Relaxed structures: In0.625Al0.375P/In0.5Ga0.5As0.6875P0.3125 on In0.625Al0.375P(001)

Each layer is strained to the substrate's lattice, and an alloy is one quasirandom cell.

Bulk In0.5Ga0.5As0.6875P0.3125, strained in its (001) plane (11 As, 8 Ga, 8 In and 5 P atoms), relaxed in r2SCAN+rVV10:
32
Lattice="8.0992 0 0 0 8.0992 0 0 0 11.7475" pbc="T T T"
In 0.041 4.129 0.727
In 0.043 8.01 0.745
Ga 4.01 4.098 0.773
In 4.02 8.069 0.782
As 5.977 4.174 2.2
As 2.123 4.065 2.321
As 6.086 7.976 2.318
As 2.025 8.093 2.439
In 6.046 2.055 3.719
Ga 2.061 2.063 3.759
Ga 2.099 6.044 3.785
Ga 5.99 6.044 3.767
As 8.087 5.98 5.065
As 0.094 2.122 5.18
P 4.051 6.072 5.175
As 3.961 2.01 5.288
Ga 4.062 4.126 6.563
Ga 8.083 4.092 6.584
Ga 4.019 8.003 6.611
In 0.029 8.06 6.63
P 6.07 4.074 7.853
As 2.026 4.165 7.964
P 5.958 8.082 7.96
P 2.137 7.973 8.068
In 2.07 2.012 9.445
In 6.021 2.062 9.399
In 6.08 6.045 9.458
Ga 2.023 6.08 9.481
P 0.107 6.08 10.853
As 8.082 2.011 10.972
As 3.949 5.983 10.978
As 4.059 2.132 11.101

A superlattice of the two layers (7 Al, 18 As, 12 Ga, 29 In and 30 P atoms), relaxed in r2SCAN:
96
Lattice="8.0992 0 0 0 8.0992 0 0 0 34.7634" pbc="T T T"
Al 4.026 4.107 0.686
In 4.031 8.042 0.701
In 0.03 8.072 0.717
In 0.027 4.072 0.767
P 2.16 4.084 2.137
P 5.946 4.063 2.062
P 2.036 8.079 2.245
P 6.074 8.094 2.174
In 6.027 2.063 3.612
In 6.037 6.043 3.633
In 2.079 2.064 3.671
In 2.07 6.047 3.727
P 8.075 2.142 5.088
P 8.068 5.966 5.122
P 4.083 2.027 5.229
P 4.092 6.078 5.248
Al 4.093 0.007 6.504
In 8.046 0.013 6.484
Al 4.091 4.048 6.496
Al 8.057 4.046 6.477
P 2.02 4.05 7.665
P 2.127 0.004 7.779
P 6.076 4.049 7.855
P 5.959 0.005 7.968
In 2.06 2.064 9.216
Al 6.044 2.058 9.212
In 2.06 6.039 9.214
Al 6.044 6.044 9.213
P 7.996 2.017 10.534
P 7.997 6.086 10.539
P 4.161 2.143 10.645
P 4.159 5.961 10.651
In 4.094 0.007 12.025
Al 4.094 4.047 12.048
In 8.051 4.048 12.024
In 8.05 0.004 12.062
P 2.119 4.036 13.358
P 2.04 0.014 13.486
P 5.974 4.047 13.473
P 6.052 0.005 13.599
In 2.06 6.032 14.911
In 2.056 2.069 14.961
In 6.042 2.068 15.04
In 6.033 6.034 15.027
P 0.037 6.046 16.407
P 0.023 2.043 16.464
P 4.001 5.98 16.525
P 4.023 2.129 16.56
Ga 4.016 4.071 17.909
In 0.042 8.065 17.911
In 4.009 8.092 17.931
In 0.032 4.069 17.965
As 5.951 4.141 19.375
As 2.148 4.056 19.48
As 6.075 7.999 19.462
As 2.026 0.002 19.591
In 6.031 2.043 20.896
Ga 2.073 2.061 20.911
Ga 2.1 6.045 20.919
Ga 5.983 6.048 20.888
As 8.082 5.98 22.18
As 0.098 2.12 22.313
P 4.051 6.075 22.302
As 3.952 2.005 22.448
Ga 4.061 4.131 23.689
Ga 8.083 4.095 23.699
Ga 4.017 7.995 23.741
In 0.03 8.055 23.746
P 6.073 4.075 24.961
As 2.021 4.168 25.074
P 5.961 8.078 25.069
P 2.135 7.969 25.179
In 2.068 2.011 26.542
In 6.022 2.061 26.495
In 6.083 6.043 26.557
Ga 2.021 6.081 26.582
P 0.107 6.091 27.941
As 8.081 1.995 28.062
As 3.95 5.972 28.059
As 4.06 2.137 28.186
In 0.043 4.128 29.525
Ga 4.007 4.099 29.606
In 0.042 8.004 29.593
In 4.029 8.063 29.585
As 5.995 4.182 30.997
As 2.103 4.065 31.124
As 6.069 7.961 31.143
As 2.051 8.084 31.245
Ga 2.061 2.059 32.543
In 6.054 2.064 32.496
Ga 2.102 6.038 32.588
Ga 5.993 6.024 32.588
As 0.096 2.047 33.945
As 0.001 6.042 33.866
As 3.969 2.121 34.04
P 4.045 5.974 33.976
